Relaxed structures: Ta3NbO6

A uniaxial stress strained Ta3NbO6 along [100]. Positive strain is tensile. Indices refer to the conventional cell of the ordered crystal (P-1). The atoms and the rest of the lattice relaxed, so that the only stress is the imposed one.

Ta3NbO6 (P-1), relaxed in r2SCAN (VASP):
{"group": "P-1", "cell": {"a": 6.715, "b": 6.726, "c": 6.737, "alpha": 73.67, "beta": 73.52, "gamma": 74.08}, "sites": [["Nb", "2i", 0.442, 0.2156, 0.6112], ["O", "2i", 0.077, 0.6769, 0.7553], ["O", "2i", 0.1393, 0.3034, 0.5243], ["O", "2i", 0.2394, 0.9233, 0.3227], ["O", "2i", 0.3017, 0.5277, 0.1437], ["O", "2i", 0.322, 0.247, 0.9275], ["O", "2i", 0.4752, 0.8532, 0.7033], ["Ta", "2i", 0.2163, 0.6096, 0.444], ["Ta", "2i", 0.2235, 0.2197, 0.2256], ["Ta", "2i", 0.3891, 0.5563, 0.7845]]}

Ta3NbO6 (P-1), relaxed in PBEsol (VASP):
{"group": "P-1", "cell": {"a": 6.684, "b": 6.695, "c": 6.701, "alpha": 73.65, "beta": 73.48, "gamma": 73.93}, "sites": [["Nb", "2i", 0.4434, 0.2135, 0.6112], ["O", "2i", 0.077, 0.6743, 0.7576], ["O", "2i", 0.1398, 0.3023, 0.5273], ["O", "2i", 0.238, 0.9225, 0.3256], ["O", "2i", 0.3006, 0.5298, 0.1434], ["O", "2i", 0.3253, 0.2442, 0.9261], ["O", "2i", 0.4716, 0.8539, 0.7038], ["Ta", "2i", 0.2142, 0.6099, 0.4452], ["Ta", "2i", 0.2253, 0.2207, 0.2264], ["Ta", "2i", 0.3888, 0.5551, 0.7865]]}

Ta3NbO6 (P-1), -2.4% uniaxial strain along [100], relaxed in r2SCAN (VASP):
{"group": "P-1", "cell": {"a": 6.554, "b": 6.747, "c": 6.756, "alpha": 73.83, "beta": 73.85, "gamma": 75.15}, "sites": [["Nb", "2i", 0.4402, 0.2153, 0.6116], ["O", "2i", 0.0778, 0.6781, 0.755], ["O", "2i", 0.1376, 0.2991, 0.5238], ["O", "2i", 0.2364, 0.9197, 0.3231], ["O", "2i", 0.2986, 0.5247, 0.1442], ["O", "2i", 0.3212, 0.2433, 0.9275], ["O", "2i", 0.4724, 0.8525, 0.7021], ["Ta", "2i", 0.2148, 0.6066, 0.4446], ["Ta", "2i", 0.225, 0.2139, 0.2247], ["Ta", "2i", 0.3889, 0.5532, 0.7854]]}

Ta3NbO6 (P-1), -2.4% uniaxial strain along [100], relaxed in PBEsol (VASP):
{"group": "P-1", "cell": {"a": 6.523, "b": 6.716, "c": 6.719, "alpha": 73.79, "beta": 73.76, "gamma": 75.04}, "sites": [["Nb", "2i", 0.4417, 0.213, 0.6117], ["O", "2i", 0.0774, 0.6753, 0.7572], ["O", "2i", 0.1383, 0.2972, 0.5268], ["O", "2i", 0.2349, 0.9184, 0.3264], ["O", "2i", 0.2973, 0.5264, 0.1442], ["O", "2i", 0.3246, 0.2404, 0.9264], ["O", "2i", 0.4683, 0.8533, 0.7026], ["Ta", "2i", 0.2127, 0.6063, 0.4461], ["Ta", "2i", 0.227, 0.2144, 0.2259], ["Ta", "2i", 0.3885, 0.5519, 0.7876]]}

Ta3NbO6 (P-1), -1.2% uniaxial strain along [100], relaxed in r2SCAN (VASP):
{"group": "P-1", "cell": {"a": 6.634, "b": 6.736, "c": 6.747, "alpha": 73.75, "beta": 73.7, "gamma": 74.6}, "sites": [["Nb", "2i", 0.4411, 0.2155, 0.6114], ["O", "2i", 0.0774, 0.6774, 0.7552], ["O", "2i", 0.1383, 0.3014, 0.5241], ["O", "2i", 0.2379, 0.9215, 0.3229], ["O", "2i", 0.3001, 0.5263, 0.1439], ["O", "2i", 0.3217, 0.2452, 0.9275], ["O", "2i", 0.4737, 0.8529, 0.7027], ["Ta", "2i", 0.2155, 0.6082, 0.4443], ["Ta", "2i", 0.2243, 0.2169, 0.2251], ["Ta", "2i", 0.389, 0.5548, 0.7849]]}

Ta3NbO6 (P-1), -1.2% uniaxial strain along [100], relaxed in PBEsol (VASP):
{"group": "P-1", "cell": {"a": 6.604, "b": 6.705, "c": 6.71, "alpha": 73.71, "beta": 73.62, "gamma": 74.47}, "sites": [["Nb", "2i", 0.4425, 0.2133, 0.6114], ["O", "2i", 0.0772, 0.6747, 0.7575], ["O", "2i", 0.1389, 0.2998, 0.5272], ["O", "2i", 0.2364, 0.9205, 0.3261], ["O", "2i", 0.299, 0.5282, 0.1438], ["O", "2i", 0.3251, 0.2423, 0.9262], ["O", "2i", 0.4699, 0.8537, 0.7032], ["Ta", "2i", 0.2134, 0.6082, 0.4456], ["Ta", "2i", 0.2263, 0.2176, 0.2261], ["Ta", "2i", 0.3887, 0.5536, 0.787]]}

Ta3NbO6 (P-1), +1.2% uniaxial strain along [100], relaxed in r2SCAN (VASP):
{"group": "P-1", "cell": {"a": 6.716, "b": 6.728, "c": 6.795, "alpha": 73.37, "beta": 73.61, "gamma": 73.61}, "sites": [["Nb", "2i", 0.2157, 0.611, 0.443], ["O", "2i", 0.0751, 0.6776, 0.7591], ["O", "2i", 0.1466, 0.2962, 0.5235], ["O", "2i", 0.2487, 0.9275, 0.3223], ["O", "2i", 0.3054, 0.5243, 0.1405], ["O", "2i", 0.3234, 0.2447, 0.9234], ["O", "2i", 0.471, 0.8565, 0.6969], ["Ta", "2i", 0.2224, 0.2261, 0.2225], ["Ta", "2i", 0.389, 0.5562, 0.7827], ["Ta", "2i", 0.4424, 0.2157, 0.6108]]}

Ta3NbO6 (P-1), +1.2% uniaxial strain along [100], relaxed in PBEsol (VASP):
{"group": "P-1", "cell": {"a": 6.685, "b": 6.692, "c": 6.764, "alpha": 73.34, "beta": 73.42, "gamma": 73.59}, "sites": [["Nb", "2i", 0.2136, 0.6109, 0.4443], ["O", "2i", 0.0757, 0.6747, 0.7603], ["O", "2i", 0.146, 0.2956, 0.5267], ["O", "2i", 0.2461, 0.926, 0.3255], ["O", "2i", 0.3045, 0.5273, 0.1409], ["O", "2i", 0.3259, 0.2423, 0.9231], ["O", "2i", 0.4689, 0.8569, 0.6979], ["Ta", "2i", 0.2236, 0.2267, 0.2241], ["Ta", "2i", 0.3885, 0.5551, 0.7849], ["Ta", "2i", 0.4435, 0.2138, 0.611]]}

Ta3NbO6 (P-1), +2.4% uniaxial strain along [100], relaxed in r2SCAN (VASP):
{"group": "P-1", "cell": {"a": 6.708, "b": 6.72, "c": 6.876, "alpha": 73.21, "beta": 73.16, "gamma": 73.56}, "sites": [["Nb", "2i", 0.2156, 0.6109, 0.4439], ["O", "2i", 0.0736, 0.6779, 0.7575], ["O", "2i", 0.1464, 0.2956, 0.5222], ["O", "2i", 0.2505, 0.9275, 0.3224], ["O", "2i", 0.3072, 0.5242, 0.1422], ["O", "2i", 0.3236, 0.245, 0.9238], ["O", "2i", 0.4698, 0.8566, 0.6954], ["Ta", "2i", 0.2248, 0.2267, 0.2215], ["Ta", "2i", 0.3878, 0.5565, 0.7815], ["Ta", "2i", 0.4411, 0.2158, 0.6107]]}

Ta3NbO6 (P-1), +2.4% uniaxial strain along [100], relaxed in PBEsol (VASP):
{"group": "P-1", "cell": {"a": 6.677, "b": 6.683, "c": 6.844, "alpha": 73.2, "beta": 72.94, "gamma": 73.53}, "sites": [["Nb", "2i", 0.2136, 0.6107, 0.4452], ["O", "2i", 0.074, 0.6751, 0.7587], ["O", "2i", 0.146, 0.295, 0.5249], ["O", "2i", 0.2479, 0.9259, 0.3256], ["O", "2i", 0.3067, 0.5271, 0.1425], ["O", "2i", 0.326, 0.2424, 0.9233], ["O", "2i", 0.4676, 0.8571, 0.6963], ["Ta", "2i", 0.2264, 0.2271, 0.2229], ["Ta", "2i", 0.3871, 0.5554, 0.7837], ["Ta", "2i", 0.4422, 0.2141, 0.6109]]}

Ta3NbO6 (P-1), +2.4% uniaxial strain along [100], other dimensions held, relaxed in r2SCAN (VASP):
{"group": "P-1", "cell": {"a": 6.738, "b": 6.75, "c": 6.876, "alpha": 73.15, "beta": 73.73, "gamma": 73.51}, "sites": [["Nb", "2i", 0.2162, 0.6117, 0.4423], ["O", "2i", 0.0747, 0.678, 0.7555], ["O", "2i", 0.1477, 0.2977, 0.5206], ["O", "2i", 0.2515, 0.9289, 0.3206], ["O", "2i", 0.3073, 0.5238, 0.1416], ["O", "2i", 0.3226, 0.2475, 0.9237], ["O", "2i", 0.4723, 0.8556, 0.6937], ["Ta", "2i", 0.2233, 0.228, 0.2212], ["Ta", "2i", 0.3892, 0.5566, 0.7804], ["Ta", "2i", 0.4414, 0.2165, 0.6109]]}

Ta3NbO6 (P-1), +2.4% uniaxial strain along [100], other dimensions held, relaxed in PBEsol (VASP):
{"group": "P-1", "cell": {"a": 6.707, "b": 6.714, "c": 6.844, "alpha": 73.11, "beta": 73.56, "gamma": 73.48}, "sites": [["Nb", "2i", 0.2143, 0.6116, 0.4433], ["O", "2i", 0.0754, 0.6754, 0.7561], ["O", "2i", 0.1473, 0.2973, 0.5231], ["O", "2i", 0.249, 0.9273, 0.3234], ["O", "2i", 0.3067, 0.5265, 0.1418], ["O", "2i", 0.3249, 0.2452, 0.9232], ["O", "2i", 0.4706, 0.856, 0.6943], ["Ta", "2i", 0.2246, 0.2285, 0.2225], ["Ta", "2i", 0.3886, 0.5558, 0.7823], ["Ta", "2i", 0.4424, 0.2148, 0.6113]]}
